Relaxed surfaces of TaIr2Zn (I4/mmm)

Miller indices refer to the conventional cell with roughly a = 4.1 Å, c = 7.1 Å. A slab's termination, or an adsorbate's site, needn't be the most stable one. Unless it was free, the lattice is the bulk crystal's, which may come from another functional.

A (112) slab with Zn4 beyond the crystal's formula (10 Ir, 5 Ta and 9 Zn atoms), relaxed in r2SCAN:
24
Lattice="4.5722 0 0 0 5.7864 0 0 0 32.8224" pbc="T T F"
Zn 0.386 0 9.873
Zn 0.45 2.893 9.865
Zn 2.739 0 11.832
Ir 0.456 1.438 11.92
Ir 0.456 4.348 11.92
Ta 2.775 2.893 12.049
Ta 0.9 0 14.164
Ir 3.155 1.441 14.163
Zn 0.855 2.893 14.159
Ir 3.155 4.345 14.163
Zn 3.652 0 16.411
Ir 1.366 1.444 16.411
Ta 3.652 2.893 16.411
Ir 1.366 4.342 16.411
Ta 1.832 0 18.659
Ir 4.149 1.441 18.66
Zn 1.877 2.893 18.663
Ir 4.149 4.345 18.66
Ta 4.529 2.893 20.773
Ir 2.276 1.438 20.902
Ir 2.276 4.348 20.902
Zn 4.566 0 20.99
Zn 2.345 0 22.949
Zn 2.282 2.893 22.958

A (112) slab with Ir2Zn8 beyond the crystal's formula (18 Ir, 8 Ta and 16 Zn atoms), relaxed in r2SCAN:
42
Lattice="7.3748 0 0 1.7055 7.1749 0 0 0 30.5821" pbc="T T F"
Zn 2.33 1.606 9.788
Zn 7.227 4.627 9.775
Zn 4.731 3.539 9.857
Ir 2.291 4.116 9.942
Zn 2.353 6.619 9.886
Zn 6.291 1.443 11.765
Ir 3.778 2.273 11.921
Ir 6.004 4.105 11.94
Ir 8.226 5.966 11.911
Ir 1.436 0.56 11.952
Ta 1.195 3.22 11.988
Zn 3.499 5.045 11.967
Ta 5.746 6.823 12.017
Ta 5.124 2.884 14.127
Zn 7.368 4.689 14.143
Ir 5.377 0.206 14.156
Zn 2.812 1.123 14.156
Ir 7.641 1.973 14.204
Ir 2.541 3.788 14.188
Ir 4.81 5.601 14.16
Ta 2.253 6.47 14.162
Zn 6.811 0.699 16.439
Ir 4.263 1.601 16.394
Ir 6.539 3.416 16.378
Zn 3.993 4.266 16.426
Ir 1.428 5.183 16.427
Ta 6.257 6.093 16.42
Ir 3.7 6.963 16.422
Ta 1.681 2.505 16.455
Zn 3.305 0.344 18.615
Ir 0.8 1.284 18.642
Ta 5.61 2.168 18.594
Ir 5.368 4.828 18.63
Ta 2.764 5.74 18.565
Ir 3.026 3.116 18.661
Ir 7.658 6.597 18.671
Zn 7.888 3.946 18.817
Ir 4.513 1.272 20.64
Zn 2.073 1.85 20.725
Zn 6.157 5.945 20.696
Zn 6.952 0.761 20.807
Zn 4.474 3.783 20.794

A (112) slab with Zn6 beyond the crystal's formula (16 Ir, 8 Ta and 14 Zn atoms), relaxed in r2SCAN:
38
Lattice="5.7864 0 0 0 9.1444 0 0 0 30.5821" pbc="T T F"
Zn 0 7.807 9.891
Zn 2.893 7.763 9.881
Zn 2.893 3.115 9.982
Zn 0 5.437 11.748
Zn 0 0.926 11.763
Ir 1.439 7.76 11.929
Ir 4.348 7.76 11.929
Ta 2.893 0.91 12.044
Ir 1.406 3.171 11.991
Ir 4.38 3.171 11.991
Ta 2.893 5.417 12.02
Ir 1.443 5.076 14.142
Ir 4.343 5.076 14.142
Ta 0 7.315 14.148
Zn 2.893 7.372 14.143
Ir 1.437 0.49 14.177
Ir 4.35 0.49 14.177
Ta 0 2.741 14.177
Zn 2.893 2.784 14.171
Ta 2.893 0.018 16.435
Ir 1.45 2.256 16.44
Ir 4.336 2.256 16.44
Zn 0 4.549 16.411
Ta 2.893 4.592 16.405
Ir 1.457 6.843 16.405
Ir 4.33 6.843 16.405
Zn 0 9.105 16.439
Ta 0 6.422 18.538
Ta 0 1.916 18.562
Ir 1.487 4.162 18.591
Ir 4.299 4.162 18.591
Ir 1.454 8.717 18.653
Ir 4.332 8.717 18.653
Zn 2.893 1.896 18.834
Zn 2.893 6.406 18.819
Zn 0 4.218 20.6
Zn 0 8.714 20.701
Zn 2.893 8.67 20.691

A (112) slab with Zn4 beyond the crystal's formula (20 Ir, 10 Ta and 14 Zn atoms), relaxed in r2SCAN:
44
Lattice="5.7864 0 0 0 9.1444 0 0 0 32.8224" pbc="T T F"
Zn 2.893 7.634 9.88
Zn 0 7.68 9.894
Zn 0 0.85 11.706
Zn 0 5.367 11.765
Ir 1.445 7.69 11.913
Ir 4.341 7.69 11.913
Ta 2.893 0.864 12.024
Ir 1.378 3.091 12.039
Ir 4.408 3.091 12.039
Ta 2.893 5.286 12.042
Ta 0 7.336 14.14
Zn 2.893 7.367 14.119
Ir 1.436 0.492 14.151
Ir 4.35 0.492 14.151
Ta 0 2.747 14.204
Zn 2.893 2.783 14.178
Ir 1.437 5.096 14.163
Ir 4.35 5.096 14.163
Zn 0 0.01 16.411
Ta 2.893 0.01 16.411
Ir 1.45 2.285 16.437
Ir 4.336 2.285 16.437
Zn 0 4.582 16.411
Ta 2.893 4.582 16.411
Ir 1.45 6.878 16.386
Ir 4.336 6.878 16.386
Ta 0 6.416 18.619
Zn 2.893 6.38 18.644
Ta 0 1.828 18.682
Zn 2.893 1.796 18.703
Ir 1.437 4.068 18.659
Ir 4.35 4.068 18.659
Ir 1.436 8.671 18.671
Ir 4.35 8.671 18.671
Ta 2.893 3.877 20.78
Ir 1.378 6.072 20.784
Ir 4.408 6.072 20.784
Ta 2.893 8.299 20.798
Ir 1.445 1.473 20.909
Ir 4.341 1.473 20.909
Zn 0 3.796 21.057
Zn 0 8.314 21.116
Zn 0 1.484 22.928
Zn 2.893 1.53 22.943

A (112) slab with Ir4Zn8 beyond the crystal's formula (20 Ir, 8 Ta and 16 Zn atoms), relaxed in r2SCAN:
44
Lattice="5.7864 0 0 0 9.1444 0 0 0 30.5821" pbc="T T F"
Zn 2.893 3.434 9.723
Zn 0 3.348 9.789
Zn 2.893 7.487 9.798
Zn 0 7.568 9.846
Ir 1.388 5.462 9.963
Ir 4.398 5.462 9.963
Zn 0 0.865 11.638
Ir 1.441 3.063 11.887
Ir 4.346 3.063 11.887
Ta 2.893 0.847 11.962
Ta 2.893 5.419 11.988
Ir 1.424 7.796 11.958
Ir 4.363 7.796 11.958
Zn 0 5.408 12.099
Ir 1.438 0.495 14.118
Ir 4.349 0.495 14.118
Ta 0 2.758 14.083
Zn 2.893 2.798 14.102
Zn 2.893 7.319 14.142
Ta 0 7.338 14.228
Ir 1.446 5.033 14.257
Ir 4.341 5.033 14.257
Ir 1.447 2.3 16.326
Ir 4.339 2.3 16.326
Zn 0 0.014 16.441
Ta 2.893 9.139 16.354
Zn 0 4.535 16.48
Ta 2.893 4.575 16.499
Ir 1.455 6.838 16.464
Ir 4.331 6.838 16.464
Zn 2.893 1.925 18.483
Ta 0 1.914 18.594
Ta 0 6.485 18.62
Ir 1.469 8.681 18.624
Ir 4.317 8.681 18.624
Ir 1.452 4.27 18.695
Ir 4.334 4.27 18.695
Zn 2.893 6.467 18.944
Ir 1.505 1.87 20.619
Ir 4.281 1.87 20.619
Zn 2.893 8.909 20.736
Zn 2.893 3.985 20.793
Zn 0 8.99 20.784
Zn 0 3.898 20.859

A (112) slab with TaZn3 beyond the crystal's formula (10 Ir, 6 Ta and 8 Zn atoms), relaxed in r2SCAN:
24
Lattice="4.5722 0 0 0 5.7864 0 0 0 26.1015" pbc="T T F"
Zn 2.982 4.175 7.023
Zn 0.679 2.923 7.321
Ir 2.933 1.395 7.548
Ta 0.656 0.051 7.595
Ir 0.393 1.484 9.685
Ta 2.658 2.863 9.69
Ir 0.415 4.334 9.683
Zn 2.706 5.716 9.654
Ir 3.163 1.453 11.898
Ir 3.173 4.345 11.923
Ta 0.886 5.785 11.936
Zn 0.893 2.898 11.956
Zn 3.669 5.781 14.146
Ir 1.4 1.44 14.204
Ta 3.677 2.895 14.166
Ir 1.389 4.335 14.178
Ta 1.905 0.03 16.411
Ir 4.17 1.41 16.416
Zn 1.857 2.964 16.448
Ir 4.148 4.345 16.419
Ta 3.907 2.843 18.507
Ir 1.629 1.498 18.553
Zn 3.883 5.756 18.781
Zn 1.58 4.505 19.078

A (112) slab with Zn2 beyond the crystal's formula (20 Ir, 10 Ta and 12 Zn atoms), relaxed in r2SCAN:
42
Lattice="4.5722 0 0 0 11.5729 0 0 0 28.3418" pbc="T T F"
Zn 2.432 0 7.753
Zn 0.101 2.915 9.4
Zn 0.101 8.658 9.4
Ir 2.389 1.518 9.738
Ir 2.389 10.055 9.738
Ta 0.102 0 9.751
Ir 2.39 4.29 9.79
Ta 0.136 5.786 9.816
Ir 2.39 7.283 9.79
Zn 2.707 0 11.883
Ir 0.41 1.463 11.895
Ta 2.74 2.911 11.936
Ir 0.412 4.331 11.939
Zn 2.704 5.786 11.926
Ir 0.412 7.242 11.939
Ta 2.74 8.662 11.936
Ir 0.41 10.11 11.895
Ta 0.915 0 14.138
Ir 3.198 1.439 14.155
Zn 0.911 2.893 14.171
Ir 3.195 4.347 14.187
Ta 0.907 5.786 14.204
Ir 3.195 7.225 14.187
Zn 0.911 8.68 14.171
Ir 3.198 10.134 14.155
Zn 3.689 0 16.416
Ir 1.409 1.455 16.402
Ta 3.653 2.875 16.406
Ir 1.411 4.323 16.446
Ir 1.411 7.25 16.446
Ta 3.653 8.698 16.406
Ir 1.409 10.118 16.402
Zn 3.687 5.786 16.459
Ta 1.686 0 18.526
Ir 4.003 1.496 18.551
Ir 4.004 4.269 18.603
Ta 1.719 5.786 18.591
Ir 4.004 7.304 18.603
Ir 4.003 10.076 18.551
Zn 1.72 2.872 18.942
Zn 1.72 8.701 18.942
Zn 3.962 5.786 20.588

A (112) slab with TaZn3 beyond the crystal's formula (18 Ir, 10 Ta and 12 Zn atoms), relaxed in r2SCAN:
40
Lattice="4.5722 0 0 0 11.5729 0 0 0 23.8612" pbc="T T F"
Zn 2.788 4.203 7.1
Zn 0.506 8.703 7.128
Zn 0.509 2.894 7.325
Ir 2.795 7.215 7.471
Ir 2.794 10.036 7.533
Ir 2.792 1.504 7.562
Ta 0.512 5.878 7.599
Ta 0.505 11.558 7.552
Zn 2.676 5.731 9.61
Ir 0.397 1.473 9.665
Ta 2.672 2.873 9.706
Ir 0.395 4.341 9.685
Ir 0.339 7.26 9.691
Ta 2.592 8.66 9.683
Ir 0.367 10.1 9.663
Zn 2.662 11.551 9.665
Ir 3.187 1.434 11.896
Zn 0.911 2.893 11.931
Ta 0.926 5.802 11.926
Ir 3.204 7.228 11.942
Zn 0.911 8.68 11.931
Ir 3.19 10.132 11.919
Ta 0.896 11.557 11.936
Ir 3.206 4.352 11.966
Ir 1.426 1.445 14.176
Ta 3.722 2.914 14.155
Ir 1.424 4.314 14.196
Zn 3.731 5.808 14.196
Ir 1.454 7.259 14.198
Ta 3.801 8.699 14.178
Ir 1.483 10.1 14.17
Zn 3.718 0.056 14.251
Ir 3.602 4.282 16.299
Ta 1.316 5.801 16.309
Ir 3.599 7.323 16.328
Ta 1.309 11.481 16.262
Ir 3.598 10.144 16.391
Zn 1.312 2.892 16.536
Zn 1.315 8.657 16.734
Zn 3.605 1.583 16.761

A (112) slab (12 Ir, 6 Ta and 6 Zn atoms), relaxed in r2SCAN:
24
Lattice="4.5722 0 0 0 5.7864 0 0 0 26.1015" pbc="T T F"
Zn 0.216 2.893 7.156
Ta 0.237 0 7.545
Ir 2.501 1.512 7.544
Ir 2.501 4.274 7.544
Zn 2.694 0 9.667
Ir 0.397 1.461 9.666
Ta 2.698 2.893 9.69
Ir 0.397 4.326 9.666
Ta 0.871 0 11.924
Ir 3.17 1.445 11.934
Zn 0.887 2.893 11.937
Ir 3.17 4.341 11.934
Zn 3.676 0 14.165
Ir 1.392 1.448 14.167
Ta 3.692 2.893 14.177
Ir 1.392 4.338 14.167
Ta 1.865 0 16.411
Ir 4.166 1.432 16.436
Zn 1.868 2.893 16.435
Ir 4.166 4.354 16.436
Ir 2.062 1.381 18.558
Ta 4.325 2.893 18.556
Ir 2.062 4.405 18.558
Zn 4.346 0 18.946
